Relaxed surfaces of Fe7Co (Im-3m)

Miller indices refer to the conventional cell with roughly a = 5.7 Å. A slab's termination, or an adsorbate's site, needn't be the most stable one. Unless it was free, the lattice is the bulk crystal's, which may come from another functional.

A (110) slab with C added as an adsorbate (CCo9Fe63, net moment 185.8 μB), relaxed in r2SCAN with the first 36 atoms held:
73
Lattice="-6.5746 4.6489 0 -1.6436 -9.2979 0 0 0 24.2053" pbc="T T F"
Fe -2.465 -6.973 5.798
Fe -5.753 -4.649 5.798
Fe -0.822 -4.649 5.798
Fe -6.575 -2.324 5.824
Fe -4.109 -2.324 5.798
Fe -1.644 -2.324 5.824
Fe -2.465 0 5.798
Fe -5.753 2.324 5.798
Fe -3.287 2.324 5.824
Co -3.287 -4.649 5.897
Co -4.931 0 5.897
Co 0 0 5.897
Fe -4.11 -5.812 7.83
Fe -1.637 -5.816 7.816
Fe -7.396 -3.486 7.83
Fe -4.938 -3.482 7.816
Fe -2.465 -3.486 7.83
Fe -5.754 -1.163 7.83
Fe -3.28 -1.167 7.816
Fe -0.823 -1.163 7.83
Fe -6.582 1.167 7.816
Fe -4.108 1.163 7.83
Fe -1.651 1.167 7.816
Fe -4.924 3.482 7.816
Fe -2.465 -6.973 9.846
Fe -5.753 -4.649 9.846
Fe -3.287 -4.649 9.846
Fe -0.822 -4.649 9.846
Co -6.575 -2.324 9.846
Fe -4.109 -2.324 9.846
Co -1.644 -2.324 9.846
Fe -4.931 0 9.846
Fe -2.465 0 9.846
Fe 0 0 9.846
Fe -5.753 2.324 9.846
Co -3.287 2.324 9.846
Fe -4.12 -5.821 11.836
Fe -7.391 -3.473 11.836
Fe -1.647 -5.803 11.859
Fe -4.927 -3.483 11.859
Fe -2.46 -3.474 11.871
Fe -5.755 -1.16 11.857
Fe -3.291 -1.16 11.878
Fe -0.832 -1.171 11.871
Fe -6.576 1.164 11.878
Fe -4.112 1.164 11.857
Fe -1.646 1.158 11.859
Fe -4.94 3.487 11.859
Co -3.31 -4.671 13.836
Co -8.205 -4.62 13.836
Fe -2.47 -6.97 13.87
Fe -0.827 -4.654 13.905
Fe -5.758 -4.645 13.87
Fe -6.576 -2.315 13.873
Fe -4.122 -2.323 13.905
Co -4.936 0.003 13.888
Fe -2.471 0.012 13.905
Fe -5.75 2.331 13.905
Fe -3.296 2.322 13.873
Fe -1.649 -2.321 13.965
Fe -4.104 -5.79 15.848
Fe -7.414 -3.499 15.848
Fe -3.323 -8.056 15.911
Fe -1.62 -5.883 15.912
Fe -6.499 -5.809 15.912
Fe -2.658 -3.746 15.859
Fe -5.018 -3.48 15.911
Fe -3.223 -1.208 15.919
Fe -5.71 -1.09 15.884
Fe -0.642 -0.894 15.859
Fe -4.163 1.098 15.884
Fe -6.65 1.216 15.917
C -1.649 -2.321 16.295

A (110) slab with C added as an adsorbate (CCo9Fe63, net moment 185.9 μB), relaxed in r2SCAN with the first 36 atoms held:
73
Lattice="-6.5746 4.6489 0 -1.6436 -9.2979 0 0 0 24.2053" pbc="T T F"
Fe -1.624 -5.825 5.789
Fe -4.951 -3.473 5.789
Fe -3.267 -1.176 5.789
Fe -6.595 1.176 5.789
Fe -1.664 1.176 5.789
Fe -4.911 3.473 5.789
Fe -4.088 -5.782 5.855
Fe -7.417 -3.516 5.855
Fe -2.486 -3.516 5.855
Fe -5.732 -1.133 5.855
Fe -0.801 -1.133 5.855
Fe -4.13 1.133 5.855
Fe -2.465 -6.973 7.817
Fe -5.753 -4.649 7.817
Co -3.287 -4.649 7.832
Fe -0.822 -4.649 7.817
Fe -6.575 -2.324 7.827
Fe -4.109 -2.324 7.817
Fe -1.644 -2.324 7.827
Co -4.931 0 7.832
Fe -2.465 0 7.817
Co 0 0 7.832
Fe -5.753 2.324 7.817
Fe -3.287 2.324 7.827
Fe -4.109 -5.811 9.846
Fe -1.644 -5.811 9.846
Fe -7.396 -3.487 9.846
Fe -4.931 -3.487 9.846
Fe -2.465 -3.487 9.846
Fe -5.753 -1.162 9.846
Fe -3.287 -1.162 9.846
Fe -0.822 -1.162 9.846
Fe -6.575 1.162 9.846
Fe -4.109 1.162 9.846
Fe -1.644 1.162 9.846
Fe -4.931 3.487 9.846
Co -1.651 -2.335 11.835
Fe -4.925 0.009 11.84
Co -4.929 -6.971 11.861
Fe -2.468 -6.977 11.875
Fe -5.755 -4.652 11.875
Fe -3.293 -4.657 11.863
Fe -0.824 -4.651 11.854
Fe -8.212 -4.64 11.874
Co -6.58 -2.332 11.867
Fe -4.111 -2.327 11.854
Fe -2.462 0.003 11.861
Fe -5.751 2.329 11.861
Fe -0.847 -1.197 13.825
Fe -5.738 -1.142 13.83
Fe -4.116 -5.822 13.894
Fe -1.637 -5.807 13.9
Fe -7.388 -3.475 13.942
Fe -4.929 -3.478 13.9
Fe -2.47 -3.493 13.869
Fe -3.285 -1.167 13.874
Fe -6.58 1.163 13.874
Fe -4.099 1.176 13.875
Fe -1.645 1.156 13.917
Fe -4.937 3.483 13.917
Co -3.306 -4.676 15.822
Co -0.189 -0.267 15.821
Co -4.937 -0.009 15.785
Fe -2.409 -6.985 15.916
Fe -4.908 -6.942 15.94
Fe -5.782 -4.599 15.916
Fe -0.842 -4.586 15.917
Fe -4.043 -2.323 15.917
Fe -1.643 -2.324 15.867
Fe -6.403 -2.082 15.87
Fe -2.561 -0.014 15.913
Fe -5.734 2.23 15.913
C -7.415 -3.513 16.25
